Relaxed structures from a DFT study of CHCHC(O)CHCCHC adsorbed on Ru(0001)

They can include metastable forms and reference structures, such as a clean host or a free molecule. Learned potentials proposed many of the starting structures, and made any amorphous part.

A slab (C7H4ORu64), relaxed in rev-vdW-DF2 with the first 32 atoms held:
76
Lattice="10.8425 0 0 -5.4212 9.3898 0 0 0 22.5" pbc="T T F"
Ru 0 1.565 6
Ru 2.711 1.565 6
Ru 5.421 1.565 6
Ru 8.132 1.565 6
Ru -1.355 3.912 6
Ru 1.355 3.912 6
Ru 4.066 3.912 6
Ru 6.777 3.912 6
Ru -2.711 6.26 6
Ru 0 6.26 6
Ru 2.711 6.26 6
Ru 5.421 6.26 6
Ru -4.066 8.607 6
Ru -1.355 8.607 6
Ru 1.355 8.607 6
Ru 4.066 8.607 6
Ru 1.355 0.783 8.138
Ru 4.066 0.783 8.138
Ru 6.777 0.783 8.138
Ru 9.487 0.783 8.138
Ru 0 3.13 8.138
Ru 2.711 3.13 8.138
Ru 5.421 3.13 8.138
Ru 8.132 3.13 8.138
Ru -1.355 5.477 8.138
Ru 1.355 5.477 8.138
Ru 4.066 5.477 8.138
Ru 6.777 5.477 8.138
Ru -2.711 7.825 8.138
Ru 0 7.825 8.138
Ru 2.711 7.825 8.138
Ru 5.421 7.825 8.138
Ru -0.008 1.568 10.248
Ru 4.053 3.923 10.221
Ru -1.341 8.591 10.247
Ru 2.716 1.585 10.261
Ru 5.438 1.559 10.27
Ru 8.145 1.551 10.296
Ru -1.351 3.898 10.279
Ru 1.37 3.905 10.288
Ru 6.786 3.917 10.256
Ru 5.412 6.247 10.28
Ru -2.701 6.257 10.265
Ru 0.004 6.254 10.281
Ru 2.714 6.262 10.281
Ru -4.066 8.584 10.25
Ru 1.368 8.614 10.286
Ru 4.066 8.622 10.274
Ru 1.38 0.727 12.319
Ru 4.045 0.745 12.309
Ru 5.462 3.16 12.319
Ru 8.115 3.166 12.323
Ru -1.365 5.46 12.336
Ru 1.324 5.477 12.336
Ru 6.819 5.516 12.317
Ru -2.713 7.789 12.303
Ru 0.01 7.794 12.322
Ru 5.43 7.784 12.321
Ru 2.74 7.854 12.34
Ru 0.012 3.237 12.41
Ru 4.061 5.519 12.372
Ru 9.45 0.75 12.456
Ru 6.768 0.769 12.453
Ru 2.674 3.125 12.558
C 0.03 1.634 13.61
C 4.101 3.877 13.827
C 2.463 1.681 14.052
H 4.046 4.945 14.271
C 3.686 0.975 14.44
C 1.146 1.213 14.432
C 5.006 1.598 14.397
C 5.118 3.063 14.431
O 6.109 0.881 14.5
H 3.627 0.034 15.001
H 5.895 3.476 15.083
H 1.026 0.442 15.205

A slab (C7H4ORu64), relaxed in rev-vdW-DF2 with the first 32 atoms held:
76
Lattice="10.8425 0 0 -5.4212 9.3898 0 0 0 22.5" pbc="T T F"
Ru 0 1.565 6
Ru 2.711 1.565 6
Ru 5.421 1.565 6
Ru 8.132 1.565 6
Ru -1.355 3.912 6
Ru 1.355 3.912 6
Ru 4.066 3.912 6
Ru 6.777 3.912 6
Ru -2.711 6.26 6
Ru 0 6.26 6
Ru 2.711 6.26 6
Ru 5.421 6.26 6
Ru -4.066 8.607 6
Ru -1.355 8.607 6
Ru 1.355 8.607 6
Ru 4.066 8.607 6
Ru 1.355 0.783 8.138
Ru 4.066 0.783 8.138
Ru 6.777 0.783 8.138
Ru 9.487 0.783 8.138
Ru 0 3.13 8.138
Ru 2.711 3.13 8.138
Ru 5.421 3.13 8.138
Ru 8.132 3.13 8.138
Ru -1.355 5.477 8.138
Ru 1.355 5.477 8.138
Ru 4.066 5.477 8.138
Ru 6.777 5.477 8.138
Ru -2.711 7.825 8.138
Ru 0 7.825 8.138
Ru 2.711 7.825 8.138
Ru 5.421 7.825 8.138
Ru 0.01 1.535 10.248
Ru -2.685 6.271 10.242
Ru 2.731 6.252 10.25
Ru 2.713 1.591 10.291
Ru 5.429 1.554 10.26
Ru 8.133 1.557 10.255
Ru -1.357 3.916 10.254
Ru 1.381 3.918 10.268
Ru 4.055 3.922 10.278
Ru 6.776 3.904 10.269
Ru 0.009 6.263 10.271
Ru 5.416 6.263 10.268
Ru -4.049 8.598 10.27
Ru -1.351 8.612 10.277
Ru 1.368 8.598 10.277
Ru 4.071 8.604 10.274
Ru 1.36 0.729 12.334
Ru 6.785 0.748 12.321
Ru 9.481 0.75 12.316
Ru 4.052 0.793 12.332
Ru -0.049 3.059 12.317
Ru 8.134 3.124 12.345
Ru 6.812 5.555 12.302
Ru -2.66 7.841 12.319
Ru 0.016 7.826 12.331
Ru 2.733 7.789 12.337
Ru 5.402 7.858 12.324
Ru 5.415 3.08 12.399
Ru -1.323 5.505 12.384
Ru 4.143 5.51 12.436
Ru 1.358 5.57 12.394
Ru 2.704 3.105 12.499
C 1.209 3.994 13.614
C -1.234 4.188 14.018
C 4.532 4.218 14.026
O 7.058 5.622 14.322
C 0.052 3.641 14.416
C 7.073 4.313 14.385
C 5.762 3.623 14.495
C 8.348 3.588 14.465
H 3.634 3.914 14.6
H 8.367 2.691 15.099
H 5.714 2.785 15.202
H 0.123 2.906 15.229
